Relaxed crystal structures

RaSrSn (Pnma), relaxed in r2SCAN:
{"group": "Pnma", "cell": {"a": 9.214, "b": 5.552, "c": 10.208}, "sites": [["Ra", "4c", 0.0245, 0.25, 0.1783], ["Sn", "4c", 0.2715, 0.25, 0.8925], ["Sr", "4c", 0.1445, 0.25, 0.5745]]}

LiSrIr (Pnma), relaxed in r2SCAN:
{"group": "Pnma", "cell": {"a": 7.278, "b": 4.443, "c": 7.62}, "sites": [["Sr", "4c", 0.0021, 0.25, 0.201], ["Ir", "4c", 0.3062, 0.25, 0.9174], ["Li", "4c", 0.171, 0.25, 0.5864]]}
